Relaxed structures from a DFT study of an O vacancy near the interface of SiO2 on relaxed Si0.25Ge0.75(001)

They can include metastable forms and reference structures, such as a clean host or a free molecule. Learned potentials proposed many of the starting structures, and made any amorphous part.

A reaction's end (Ge70H6O71Si66), relaxed in HSE06:
213
Lattice="11.2212 0 0 0 11.2212 0 0.0683 0.5976 30.4881" pbc="T T T"
O 10.58 5.568 0.115
O 11.159 0.308 0.378
O 3.598 11.122 0.447
Ge 6.695 1.166 0.495
Ge 1.687 7.416 0.499
O 5.389 9.298 0.459
Si 4.814 4.832 0.731
Si 0.987 1.486 0.806
Si 6.696 6.389 0.753
Si 10.106 10.366 0.845
Si 9.639 4.499 0.896
Si 5.893 8.378 1.723
Si 2.782 0.38 1.816
Ge 5.69 2.931 1.923
Ge 2.924 5.814 1.891
Ge 8.358 0.184 2.037
Ge 0.122 8.639 1.977
Ge 11.066 3.038 2.106
Ge 8.328 5.752 2.343
Ge 4.193 1.604 3.33
Ge 1.474 4.399 3.34
Ge 4.317 7.268 3.296
Ge 7.066 9.815 3.331
Ge 1.606 10.029 3.32
Ge 9.884 7.27 3.437
Ge 9.729 1.594 3.52
Ge 7.029 4.181 3.592
Ge 0.057 0.132 4.749
Ge 5.604 11.302 4.692
Si 2.848 2.999 4.762
Ge 5.589 5.74 4.794
Ge 0.05 5.777 4.787
Si 2.936 8.624 4.754
Si 8.496 8.606 4.836
Si 8.456 2.934 4.995
Ge 1.459 1.585 6.141
Ge 1.496 7.217 6.129
Ge 7.016 1.477 6.194
Si 4.195 4.355 6.177
Si 9.88 4.371 6.209
Ge 7.086 7.154 6.153
Si 4.252 9.968 6.165
Si 9.878 9.973 6.175
Ge 5.655 8.582 7.544
Ge 2.867 0.147 7.556
Ge 0.049 2.973 7.574
Ge 5.608 2.95 7.557
Ge 2.842 5.763 7.569
Ge 8.484 5.75 7.592
Ge 0.05 8.586 7.565
Ge 8.484 11.333 7.586
Ge 4.228 1.567 9.022
Ge 9.863 1.563 8.998
Ge 1.461 4.347 9.01
Ge 7.072 4.314 8.994
Ge 4.248 7.183 8.982
Ge 9.862 7.183 9.017
Ge 7.078 9.934 9.005
Ge 1.478 9.957 9.01
Si 8.489 2.946 10.393
Si 2.865 2.984 10.407
Ge 0.026 5.725 10.418
Ge 5.634 5.737 10.383
Si 2.885 8.569 10.4
Si 8.457 8.568 10.401
Ge 0.045 11.362 10.418
Ge 5.662 11.356 10.41
Si 9.829 9.943 11.74
Ge 1.487 1.593 11.803
Ge 7.108 1.565 11.804
Si 9.837 4.312 11.779
Si 4.237 4.352 11.773
Ge 1.496 7.135 11.776
Ge 7.053 7.161 11.78
Si 4.266 9.941 11.767
Ge 11.211 8.531 13.077
Ge 0.038 2.993 13.212
Ge 5.669 3.025 13.157
Ge 2.883 5.702 13.237
Ge 8.442 5.699 13.154
Ge 5.616 8.552 13.207
Ge 8.502 11.318 13.204
Ge 2.933 11.367 13.155
Ge 1.425 9.93 14.417
Ge 9.873 7.077 14.533
Ge 4.362 1.58 14.589
Ge 9.867 1.569 14.623
Ge 7.113 9.869 14.626
Ge 1.473 4.319 14.717
Ge 7.013 4.416 14.68
Ge 4.204 7.174 14.695
Si 2.69 8.582 15.935
Ge 0.107 11.32 15.932
Si 2.888 2.845 16.038
Si 8.444 2.973 15.963
Si 8.541 8.447 15.967
Ge 5.774 11.339 16.016
Ge 0.061 5.818 16.098
Ge 5.651 5.881 16.209
Si 2.043 0.844 17.124
Si 10.328 9.499 17.098
Ge 3.778 10.363 17.05
Si 0.849 7.831 17.253
Si 7.201 1.547 17.361
Si 4.227 4.279 17.393
Ge 9.835 4.312 17.418
Si 7.287 7.219 17.592
H 7.331 4.105 17.924
H 6.767 4.611 17.96
H 10.763 3.307 18.12
O 8.398 0.917 18.323
O 3.222 5.087 18.462
O 6.601 8.414 18.529
H 3.983 9.997 18.517
Si 5.492 2.644 18.577
O 9.909 9.969 18.624
O 1.816 0.814 18.778
O 1.012 7.698 18.903
O 4.308 1.578 18.973
Si 8.688 5.769 19.001
Si 9.02 11.084 19.38
O 0.795 5.227 19.62
Si 2.871 1.607 19.715
Si 2.297 4.653 19.723
O 9.862 6.706 19.668
O 2.232 3.07 19.818
Si 0.236 6.718 19.935
O 6.118 3.124 19.999
Si 6.701 9.121 19.978
O 7.737 10.35 20.043
O 7.949 5.011 20.265
O 9.976 0.606 20.478
O 5.245 9.661 20.47
Si 6.64 4.322 20.93
O 5.475 5.435 21.015
O 2.881 5.18 21.123
O 7.18 7.997 21.052
O 3.121 1.059 21.194
O 3.916 7.543 21.26
O 0.55 7.141 21.458
Si 4.131 6.002 21.682
Si 4.418 9.006 21.711
Si 10.55 11.461 21.958
O 3.15 9.876 22.166
O 10.001 9.966 22.195
O 0.934 11.417 22.207
O 6.916 3.623 22.355
Si 2.545 11.367 22.378
Si 6.912 7.993 22.646
O 5.511 8.787 22.91
O 9.93 1.26 23.037
Si 0.444 6.902 23.048
O 6.857 6.476 23.172
O 4.147 5.839 23.288
O 10.974 5.484 23.382
O 8.1 8.688 23.438
Si 9.623 9.149 23.52
O 10.701 7.992 23.718
O 3.094 0.664 23.809
Si 6.573 3.086 23.841
O 1.876 7.006 23.776
O 5.206 2.235 23.963
O 7.717 2.039 24.277
Si 9.322 1.966 24.351
O 9.873 3.455 24.412
Si 3.158 6.328 24.474
Si 10.113 5.006 24.662
Si 7.137 5.916 24.667
Si 4.11 1.415 24.829
O 6.527 4.416 24.784
O 8.734 5.823 24.85
O 9.651 10.067 24.807
O 2.767 5.045 25.355
O 3.898 7.409 25.416
O 9.746 1.216 25.721
O 3.243 2.49 25.652
O 6.485 6.984 25.707
O 4.783 11.626 25.924
O 10.959 5.202 26.015
Si 10.199 10.919 26.016
O 0.593 10.807 26.105
Si 3.225 3.91 26.395
Si 5.154 7.616 26.418
O 5.202 9.187 26.821
O 4.649 4.245 27.071
Si 4.513 10.619 27.183
O 2.905 10.482 27.327
O 9.579 10.303 27.377
Si 1.419 11.051 27.479
O 2.194 3.844 27.61
Si 10.732 5.107 27.6
O 1.312 1.398 27.792
O 4.973 6.759 27.781
O 9.233 5.612 27.965
O 10.946 3.582 28.14
Si 5.229 5.216 28.216
O 6.794 4.818 28.332
O 0.593 6.105 28.287
Si 1.175 2.882 28.378
O 5.038 11.165 28.637
Si 10.319 9.76 28.705
O 0.654 10.24 28.655
O 10.366 8.165 28.882
Si 8.07 5.465 29.072
Si 0.192 7.085 29.516
H 7.459 2.318 29.743
O 4.527 5.014 29.657
O 7.542 6.857 29.757
O 1.558 2.839 29.939
O 9.521 10.39 29.952
O 8.662 4.498 30.251
Si 5.112 11.334 30.276
H 2.758 9.033 30.448

A reaction's end (Ge70H6O71Si66), relaxed in HSE06:
213
Lattice="11.2212 0 0 0 11.2212 0 0.0683 0.5976 30.4881" pbc="T T T"
O 10.548 5.56 0.107
O 11.118 0.32 0.368
Ge 6.665 1.172 0.506
Ge 1.648 7.417 0.469
O 5.352 9.293 0.49
O 3.569 11.124 0.456
Si 4.78 4.806 0.729
Si 6.66 6.369 0.727
Si 0.954 1.484 0.821
Si 10.07 10.373 0.838
Si 9.615 4.493 0.898
Si 5.876 8.36 1.73
Si 2.751 0.383 1.823
Ge 5.669 2.935 1.94
Ge 2.892 5.821 1.866
Ge 8.334 0.197 2.038
Ge 0.098 8.648 1.958
Ge 11.042 3.045 2.114
Ge 8.3 5.761 2.326
Ge 4.164 1.613 3.332
Ge 1.451 4.418 3.33
Ge 4.287 7.266 3.283
Ge 7.043 9.824 3.322
Ge 1.578 10.033 3.313
Ge 9.855 7.286 3.416
Ge 9.701 1.607 3.522
Ge 7.009 4.197 3.592
Ge 5.585 0.097 4.681
Ge 0.038 0.151 4.738
Si 2.916 8.638 4.742
Si 2.827 3.026 4.752
Ge 0.027 5.802 4.769
Ge 5.568 5.759 4.785
Si 8.481 8.632 4.819
Si 8.438 2.958 4.994
Ge 1.437 1.616 6.123
Ge 1.47 7.243 6.115
Ge 7.064 7.192 6.128
Si 4.23 9.993 6.15
Ge 6.991 1.504 6.183
Si 4.173 4.383 6.166
Si 9.861 4.405 6.196
Si 9.857 10.002 6.161
Ge 2.852 0.187 7.532
Ge 5.59 2.987 7.542
Ge 0.031 8.624 7.548
Ge 5.64 8.619 7.526
Ge 8.468 0.149 7.569
Ge 0.036 3.013 7.556
Ge 2.823 5.798 7.552
Ge 8.466 5.803 7.564
Ge 4.206 1.61 9.004
Ge 9.845 1.611 8.973
Ge 1.444 4.387 8.995
Ge 7.049 4.38 8.957
Ge 4.226 7.229 8.958
Ge 9.841 7.23 8.999
Ge 1.457 10.006 8.981
Ge 7.06 9.977 8.985
Si 8.483 3.034 10.339
Si 2.849 3.03 10.394
Ge 5.608 5.789 10.361
Ge 11.237 5.781 10.394
Si 2.865 8.624 10.366
Si 8.442 8.623 10.386
Ge 0.037 11.417 10.392
Ge 5.649 11.408 10.383
Ge 7.091 1.675 11.722
Ge 1.482 7.197 11.747
Si 4.24 9.996 11.729
Si 9.822 10.008 11.713
Ge 1.469 1.646 11.792
Si 4.207 4.413 11.761
Si 9.834 4.373 11.755
Ge 7.03 7.213 11.752
Ge 8.514 0.258 13.097
Ge 5.66 3.091 13.12
Ge 8.434 5.761 13.119
Ge 11.205 8.588 13.056
Ge 2.922 11.419 13.137
Ge 0.038 3.067 13.203
Ge 2.847 5.769 13.229
Ge 5.582 8.611 13.162
Ge 1.419 9.981 14.406
Ge 7.072 10.072 14.428
Ge 9.836 7.155 14.509
Ge 4.342 1.663 14.555
Ge 9.863 1.659 14.616
Ge 7.021 4.464 14.64
Ge 1.434 4.404 14.745
Ge 4.183 7.227 14.677
Si 8.523 8.743 15.726
Si 2.655 8.615 15.94
Ge 0.133 11.417 15.911
Ge 5.762 11.414 15.947
Si 2.912 2.938 16.035
Si 8.421 3.036 15.979
Ge 5.672 5.931 16.14
Ge 11.169 5.856 16.148
Si 10.318 9.592 17.02
Ge 3.793 10.406 17.001
Si 2.086 0.914 17.101
Si 7.305 7.447 17.192
Si 0.774 7.869 17.247
Si 7.206 1.565 17.328
Si 4.308 4.346 17.39
Ge 9.791 4.279 17.533
H 8.487 6.578 17.476
H 10.816 3.236 18.027
O 8.374 0.922 18.319
Si 5.567 2.696 18.543
O 3.312 5.136 18.473
O 6.788 8.319 18.497
H 4.047 10.073 18.471
O 9.893 9.988 18.559
O 1.893 0.834 18.757
O 0.863 7.754 18.905
O 4.383 1.665 19.023
H 7.446 5.963 19.092
Si 9.019 11.082 19.358
Si 8.758 5.403 19.46
O 0.902 5.277 19.634
Si 2.921 1.642 19.711
Si 2.389 4.675 19.726
O 2.254 3.093 19.774
O 6.344 3.193 19.872
O 9.86 6.547 19.855
Si 6.799 9.026 19.947
Si 0.246 6.715 19.982
O 7.771 10.306 20.035
O 5.309 9.531 20.381
O 9.991 0.576 20.461
O 8.293 4.614 20.826
Si 6.751 4.154 21.085
O 3.031 5.109 21.128
O 5.649 5.343 21.105
O 7.268 7.945 21.071
O 3.131 1.078 21.194
O 4.043 7.457 21.31
O 0.627 7.155 21.486
Si 4.276 5.916 21.724
Si 4.501 8.96 21.673
Si 10.568 11.424 21.939
O 3.223 9.851 22.072
O 10.016 9.93 22.188
O 0.959 11.358 22.171
Si 2.574 11.321 22.34
O 6.711 3.306 22.432
Si 6.975 7.97 22.663
O 5.599 8.823 22.883
O 9.943 1.22 23.023
Si 0.503 6.895 23.072
O 6.851 6.466 23.224
O 4.218 5.741 23.328
O 10.994 5.495 23.393
O 8.179 8.617 23.474
Si 9.685 9.132 23.537
O 3.095 0.577 23.798
O 1.942 6.936 23.785
O 10.805 8.017 23.757
Si 6.558 2.956 23.986
O 5.198 2.135 24.189
Si 9.359 1.931 24.349
O 9.845 3.445 24.324
O 7.748 1.947 24.394
Si 3.208 6.239 24.487
Si 10.12 4.977 24.646
Si 7.156 5.877 24.704
O 6.58 4.36 24.814
O 9.695 10.083 24.803
Si 4.036 1.295 24.909
O 8.756 5.813 24.858
O 2.802 4.952 25.356
O 3.929 7.332 25.429
O 9.877 1.227 25.713
O 3.134 2.365 25.707
O 6.506 6.917 25.775
O 10.951 5.105 26.016
Si 10.248 10.911 26.028
O 4.681 11.481 25.983
O 0.632 10.744 26.168
Si 3.195 3.808 26.413
Si 5.154 7.524 26.468
O 5.181 9.082 26.922
O 4.63 4.095 27.098
Si 4.478 10.51 27.271
O 9.57 10.319 27.374
O 2.879 10.366 27.481
O 2.152 3.815 27.619
Si 10.702 5.051 27.602
Si 1.411 10.993 27.569
O 4.93 6.628 27.795
O 1.319 1.347 27.863
O 9.197 5.55 27.952
O 10.919 3.535 28.169
Si 5.201 5.09 28.231
O 6.771 4.724 28.349
O 0.541 6.084 28.273
Si 1.154 2.847 28.409
Si 10.261 9.747 28.718
O 0.599 10.211 28.728
O 5.042 11.128 28.676
O 10.299 8.147 28.869
Si 8.04 5.41 29.068
Si 0.142 7.074 29.494
H 7.412 2.313 29.741
O 4.501 4.909 29.675
O 7.5 6.811 29.729
O 1.545 2.846 29.966
O 9.458 10.381 29.96
O 8.643 4.471 30.262
Si 5.09 11.329 30.308
H 2.724 9.027 30.415

A reaction's end (Ge70H4O71Si66), relaxed in HSE06:
211
Lattice="11.2212 0 0 0 11.2212 0 0.0683 0.5976 30.4881" pbc="T T T"
O 10.588 5.565 0.116
O 11.163 0.307 0.378
O 3.603 11.122 0.446
Ge 6.699 1.166 0.494
Ge 1.693 7.416 0.502
O 5.394 9.298 0.459
Si 4.819 4.834 0.729
Si 0.991 1.487 0.805
Si 6.701 6.39 0.754
Si 10.11 10.366 0.845
Si 9.644 4.499 0.896
Si 5.897 8.379 1.724
Si 2.786 0.381 1.815
Ge 5.694 2.932 1.921
Ge 2.93 5.814 1.893
Ge 8.362 0.183 2.038
Ge 0.127 8.639 1.978
Ge 11.07 3.037 2.107
Ge 8.334 5.752 2.344
Ge 4.198 1.603 3.33
Ge 1.478 4.398 3.342
Ge 4.323 7.267 3.298
Ge 7.071 9.815 3.333
Ge 1.611 10.029 3.32
Ge 9.89 7.269 3.438
Ge 9.733 1.592 3.522
Ge 7.034 4.18 3.591
Ge 5.609 11.301 4.693
Ge 0.062 0.131 4.751
Si 2.853 2.998 4.764
Ge 5.595 5.738 4.796
Ge 0.056 5.776 4.789
Si 2.941 8.624 4.755
Si 8.501 8.605 4.838
Si 8.461 2.933 4.996
Ge 1.464 1.584 6.143
Ge 1.502 7.216 6.132
Ge 7.021 1.476 6.196
Si 4.201 4.353 6.18
Si 9.885 4.37 6.211
Ge 7.093 7.153 6.156
Si 4.258 9.967 6.167
Si 9.884 9.972 6.178
Ge 5.661 8.58 7.546
Ge 5.614 2.947 7.561
Ge 0.054 2.972 7.575
Ge 8.491 5.749 7.597
Ge 2.848 5.762 7.571
Ge 0.056 8.584 7.569
Ge 8.49 11.332 7.587
Ge 2.873 11.366 7.559
Ge 4.234 1.563 9.028
Ge 9.869 1.561 9
Ge 1.466 4.345 9.011
Ge 7.078 4.312 8.999
Ge 4.254 7.181 8.985
Ge 9.87 7.181 9.023
Ge 7.084 9.932 9.006
Ge 1.484 9.955 9.015
Si 8.496 2.944 10.397
Si 2.867 2.981 10.409
Ge 0.037 5.723 10.425
Ge 5.638 5.735 10.387
Si 2.892 8.566 10.406
Si 8.464 8.568 10.404
Ge 0.051 11.361 10.422
Ge 5.669 11.35 10.415
Si 9.835 9.942 11.745
Ge 1.49 1.591 11.808
Ge 7.115 1.562 11.806
Si 9.847 4.309 11.782
Si 4.235 4.35 11.775
Ge 1.508 7.132 11.787
Ge 7.059 7.161 11.782
Si 4.273 9.935 11.775
Ge 5.669 3.019 13.15
Ge 11.218 8.529 13.082
Ge 0.045 2.99 13.221
Ge 8.451 5.699 13.15
Ge 5.623 8.545 13.218
Ge 8.51 11.319 13.21
Ge 2.938 11.363 13.159
Ge 2.893 5.7 13.255
Ge 1.433 9.925 14.424
Ge 9.877 7.074 14.537
Ge 4.367 1.579 14.59
Ge 9.87 1.571 14.633
Ge 7.119 9.869 14.631
Ge 1.476 4.317 14.733
Ge 7.015 4.412 14.662
Ge 4.23 7.157 14.72
Si 2.7 8.571 15.94
Ge 0.115 11.32 15.938
Si 2.906 2.847 16.047
Si 8.425 2.977 15.953
Si 8.546 8.445 15.97
Ge 5.778 11.34 16.018
Ge 0.047 5.808 16.111
Ge 5.691 5.854 16.229
Si 2.054 0.845 17.126
Si 10.333 9.498 17.1
Ge 3.784 10.359 17.05
Si 0.852 7.824 17.251
Si 7.211 1.552 17.357
Si 4.257 4.285 17.4
Ge 9.779 4.309 17.414
Si 7.284 7.218 17.594
H 10.692 3.31 18.145
O 8.411 0.918 18.311
O 3.251 5.093 18.468
O 6.587 8.417 18.52
H 3.987 10 18.519
Si 5.517 2.65 18.56
O 9.916 9.967 18.626
O 1.838 0.817 18.781
O 1.017 7.695 18.901
O 4.333 1.586 18.966
Si 8.669 5.778 18.981
Si 9.024 11.086 19.374
O 0.805 5.219 19.596
O 9.864 6.695 19.638
Si 2.898 1.612 19.711
Si 2.31 4.657 19.718
O 2.259 3.074 19.817
Si 0.236 6.705 19.919
O 6.159 3.137 19.966
Si 6.696 9.127 19.967
O 7.734 10.353 20.03
O 7.931 5.031 20.243
O 9.974 0.609 20.476
O 5.243 9.669 20.467
Si 6.639 4.331 20.919
O 5.46 5.425 21.012
O 7.175 8.001 21.039
O 2.867 5.194 21.125
O 3.148 1.061 21.19
O 3.919 7.548 21.256
O 0.54 7.122 21.446
Si 4.124 6.007 21.682
Si 4.419 9.012 21.707
Si 10.557 11.468 21.952
O 3.148 9.879 22.163
O 10.02 9.969 22.193
O 0.944 11.436 22.191
O 6.918 3.626 22.341
Si 2.553 11.374 22.371
Si 6.913 7.999 22.635
O 5.514 8.793 22.905
O 9.937 1.262 23.036
Si 0.44 6.89 23.037
O 6.863 6.481 23.16
O 4.148 5.846 23.288
O 10.974 5.472 23.379
O 8.103 8.699 23.42
Si 9.629 9.147 23.511
O 10.695 7.979 23.704
O 3.097 0.668 23.806
Si 6.574 3.089 23.828
O 1.872 7.003 23.765
O 5.21 2.234 23.951
O 7.72 2.045 24.265
Si 9.324 1.964 24.35
O 9.879 3.451 24.428
Si 3.154 6.332 24.471
Si 10.114 5.004 24.662
Si 7.136 5.918 24.656
Si 4.114 1.42 24.823
O 6.522 4.419 24.769
O 8.732 5.819 24.843
O 9.659 10.053 24.806
O 2.764 5.052 25.355
O 3.892 7.415 25.413
O 3.25 2.499 25.644
O 9.738 1.205 25.718
O 6.481 6.987 25.693
O 4.785 11.633 25.921
O 10.96 5.215 26.013
Si 10.199 10.911 26.014
O 0.594 10.808 26.103
Si 3.229 3.916 26.393
Si 5.153 7.62 26.41
O 5.205 9.192 26.813
O 4.654 4.254 27.066
Si 4.516 10.623 27.179
O 2.908 10.485 27.323
O 9.582 10.297 27.376
Si 1.421 11.052 27.476
O 2.203 3.844 27.61
Si 10.736 5.113 27.598
O 1.315 1.4 27.789
O 4.979 6.766 27.776
O 9.239 5.617 27.966
O 10.951 3.585 28.133
Si 5.234 5.223 28.213
O 6.798 4.824 28.33
O 0.599 6.106 28.287
Si 1.179 2.884 28.376
O 5.041 11.165 28.635
Si 10.323 9.759 28.706
O 0.658 10.241 28.653
O 10.372 8.165 28.886
Si 8.074 5.468 29.072
Si 0.199 7.085 29.518
H 7.464 2.319 29.744
O 4.532 5.022 29.654
O 7.547 6.86 29.758
O 1.558 2.841 29.937
O 9.525 10.391 29.951
O 8.666 4.5 30.25
Si 5.116 11.334 30.274
H 2.764 9.033 30.451
